Relaxed surfaces of Zr5N6Cs (P-3m1)

Miller indices refer to the conventional cell with roughly a = 3.3 Å, c = 17.6 Å. A slab's termination, or an adsorbate's site, needn't be the most stable one. Unless it was free, the lattice is the bulk crystal's, which may come from another functional.

A (0001) slab (2 Cs, 12 N and 10 Zr atoms), relaxed in r2SCAN+rVV10 with the first 14 atoms held:
24
Lattice="3.2853 0 0 0 5.6903 0 0 0 33.956" pbc="T T F"
N 0 0 13.063
N 1.643 2.845 13.063
Zr 0 1.897 14.385
Zr 1.643 4.742 14.385
N 1.643 0.948 15.657
N 0 3.794 15.657
Zr 0 0 16.978
Zr 1.643 2.845 16.978
N 0 1.897 18.299
N 1.643 4.742 18.299
Zr 1.643 0.948 19.571
Zr 0 3.794 19.571
N 0 0 20.893
N 1.643 2.845 20.893
Cs 0 0.099 8.338
N 1.643 4.767 10.634
N 0 1.873 10.686
Zr 0 3.782 11.542
Zr 1.643 0.959 11.631
Zr 0 1.886 22.325
Zr 1.643 4.754 22.414
N 1.643 0.972 23.27
N 0 3.769 23.322
Cs 1.643 2.747 25.618

A (0001) slab (1 Cs, 6 N and 5 Zr atoms), relaxed in r2SCAN+rVV10 with the first 5 atoms held:
12
Lattice="3.2853 0 0 -1.6426 2.8451 0 0 0 31.4979" pbc="T T F"
N 1.643 0.948 13.199
Zr 0 0 14.52
N 0 1.897 15.841
Zr 1.643 0.948 17.113
N 0 0 18.435
N 0 1.897 8.311
Zr 1.643 0.948 9.034
N 0 0 10.706
Zr 0 1.897 11.89
Zr 0 1.897 19.827
N 1.643 0.948 20.892
Cs 0 0 23.068
